Relaxed surfaces of Mg2NbN3 (P21/c)

Miller indices refer to the conventional cell with roughly a = 5.3 Å, b = 9.3 Å, c = 5.4 Å, beta = 109.7°. A slab's termination, or an adsorbate's site, needn't be the most stable one. Unless it was free, the lattice is the bulk crystal's, which may come from another functional.

A (10-1) slab (16 Mg, 24 N and 8 Nb atoms), relaxed in r2SCAN:
48
Lattice="6.1945 0 0 0 9.2841 0 0 0 21.5732" pbc="T T F"
N 0.142 0.022 7.395
N 2.995 3.006 7.394
N 2.984 6.295 7.416
N 3.037 0.012 7.525
Mg 4.675 1.531 7.489
Mg 1.559 4.629 7.477
Mg 4.492 4.682 7.458
Mg 4.596 7.781 7.48
Nb 1.715 1.469 7.625
N 0 3.066 7.599
N 0.017 6.282 7.569
Nb 1.507 7.606 7.645
Nb 6.19 3.204 9.52
Mg 6.186 0.024 9.646
N 1.532 1.574 9.587
N 1.469 7.657 9.613
Mg 3.09 3.112 9.665
N 1.436 4.587 9.723
N 4.69 4.653 9.67
Mg 3.014 6.13 9.718
N 4.648 7.672 9.731
Mg 3.149 9.258 9.724
N 4.691 1.61 9.79
Nb 5.995 6.269 9.756
Nb 4.813 1.627 11.817
N 6.159 3.03 11.842
Mg 1.464 4.616 11.849
N 6.117 6.252 11.783
N 6.118 0.011 11.904
Mg 1.599 1.488 11.856
Mg 4.622 4.666 11.928
Mg 1.524 7.754 11.908
N 3.177 9.229 11.85
N 3.144 3.015 11.961
N 3.082 6.216 11.986
Nb 4.618 7.846 12.053
Nb 3.106 2.964 13.928
Nb 2.899 6.111 13.948
N 4.596 1.639 14.004
N 1.577 4.654 14.048
N 4.613 7.709 13.974
Mg 0.121 0.04 14.115
Mg 0.017 3.139 14.093
Mg 6.132 6.173 14.084
Mg 3.055 9.271 14.096
N 1.629 1.653 14.157
N 4.471 4.664 14.178
N 1.618 7.648 14.179

A (10-1) slab with H added as an adsorbate (1 H, 16 Mg, 24 N and 8 Nb atoms, net moment 0.3 μB), relaxed in r2SCAN with the first 24 atoms held:
49
Lattice="6.1945 0 0 0 9.2841 0 0 0 21.5732" pbc="T T F"
N 0.142 0.022 6.145
N 2.995 3.006 6.144
Mg 4.675 1.531 6.239
Mg 1.559 4.629 6.227
Mg 4.492 4.682 6.208
N 2.984 6.295 6.166
Mg 4.596 7.781 6.23
N 3.037 0.012 6.275
N 0 3.066 6.349
N 0.017 6.282 6.319
Nb 1.715 1.469 6.375
Nb 1.507 7.606 6.395
N 1.532 1.574 8.337
Nb 6.19 3.204 8.27
Mg 6.186 0.024 8.396
Mg 3.09 3.112 8.415
N 4.69 4.653 8.42
N 1.469 7.657 8.363
N 4.691 1.61 8.54
N 1.436 4.587 8.473
Mg 3.014 6.13 8.468
Nb 5.995 6.269 8.506
N 4.648 7.672 8.481
Mg 3.149 9.258 8.474
Nb 4.755 1.554 10.539
N 6.152 6.276 10.54
Mg 1.555 1.515 10.568
N 6.147 3.043 10.582
Mg 1.464 4.61 10.595
Mg 4.665 4.619 10.619
Mg 1.531 7.79 10.586
N 3.133 9.262 10.604
N 6.178 0.018 10.678
N 3.116 3.047 10.713
N 3.076 6.218 10.755
Nb 4.646 7.88 10.774
Nb 3.043 2.947 12.653
Nb 3.12 6.02 12.664
N 4.568 7.697 12.726
Mg 3.056 0.022 12.815
Mg 0.057 0.128 12.843
N 4.578 1.651 12.781
Mg 6.193 3.15 12.779
N 1.633 4.684 12.839
Mg 0.015 6.194 12.766
N 1.603 1.665 12.895
N 4.55 4.698 12.879
N 1.552 7.737 13.117
H 1.532 7.721 14.146

A (10-1) slab (16 Mg, 24 N and 8 Nb atoms), relaxed in HSE06+D4 with the first 24 atoms held:
48
Lattice="6.1945 0 0 0 9.2841 0 0 0 21.5732" pbc="T T F"
N 0.142 0.022 6.145
N 2.995 3.006 6.144
Mg 4.675 1.531 6.239
Mg 1.559 4.629 6.227
Mg 4.492 4.682 6.208
N 2.984 6.295 6.166
Mg 4.596 7.781 6.23
N 3.037 0.012 6.275
N 0 3.066 6.349
N 0.017 6.282 6.319
Nb 1.715 1.469 6.375
Nb 1.507 7.606 6.395
N 1.532 1.574 8.337
Nb 6.19 3.204 8.27
Mg 6.186 0.024 8.396
Mg 3.09 3.112 8.415
N 4.69 4.653 8.42
N 1.469 7.657 8.363
N 4.691 1.61 8.54
N 1.436 4.587 8.473
Mg 3.014 6.13 8.468
Nb 5.995 6.269 8.506
N 4.648 7.672 8.481
Mg 3.149 9.258 8.474
Nb 4.817 1.63 10.541
N 6.157 3.022 10.55
N 6.115 6.258 10.498
N 6.108 0.012 10.624
Mg 1.604 1.487 10.569
Mg 1.462 4.615 10.566
Mg 4.617 4.667 10.638
Mg 1.525 7.757 10.617
N 3.189 9.23 10.573
N 3.152 3.008 10.67
N 3.087 6.226 10.694
Nb 4.615 7.857 10.761
Nb 3.107 2.971 12.616
Nb 2.901 6.116 12.631
N 4.59 1.656 12.695
N 1.588 4.659 12.733
N 4.605 7.695 12.665
Mg 0.139 0.041 12.802
N 1.639 1.664 12.845
Mg 0.023 3.146 12.778
Mg 6.134 6.173 12.761
Mg 3.057 9.275 12.784
N 4.458 4.664 12.859
N 1.628 7.641 12.864

A (10-1) slab with H added as an adsorbate (1 H, 16 Mg, 24 N and 8 Nb atoms, net moment 1 μB), relaxed in HSE06+D4 with the first 24 atoms held:
49
Lattice="6.1945 0 0 0 9.2841 0 0 0 21.5732" pbc="T T F"
N 0.142 0.022 6.145
N 2.995 3.006 6.144
Mg 4.675 1.531 6.239
Mg 1.559 4.629 6.227
Mg 4.492 4.682 6.208
N 2.984 6.295 6.166
Mg 4.596 7.781 6.23
N 3.037 0.012 6.275
N 0 3.066 6.349
N 0.017 6.282 6.319
Nb 1.715 1.469 6.375
Nb 1.507 7.606 6.395
N 1.532 1.574 8.337
Nb 6.19 3.204 8.27
Mg 6.186 0.024 8.396
Mg 3.09 3.112 8.415
N 4.69 4.653 8.42
N 1.469 7.657 8.363
N 4.691 1.61 8.54
N 1.436 4.587 8.473
Mg 3.014 6.13 8.468
Nb 5.995 6.269 8.506
N 4.648 7.672 8.481
Mg 3.149 9.258 8.474
Mg 1.548 1.523 10.527
Nb 4.746 1.522 10.517
N 6.143 3.042 10.529
N 6.157 6.279 10.494
N 6.189 0.016 10.643
Mg 1.462 4.605 10.562
Mg 4.668 4.607 10.579
Mg 1.536 7.801 10.56
N 3.13 9.268 10.567
N 3.115 3.047 10.677
N 3.089 6.223 10.71
Nb 4.65 7.911 10.732
Nb 3.04 2.951 12.588
Nb 3.135 6.023 12.592
Mg 3.053 0.027 12.75
N 4.572 1.663 12.717
Mg 6.192 3.159 12.696
Mg 0.021 6.198 12.687
N 4.556 7.685 12.667
Mg 0.076 0.143 12.781
N 1.611 1.679 12.832
N 1.652 4.692 12.772
N 4.543 4.703 12.801
N 1.554 7.743 13.037
H 1.534 7.718 14.062
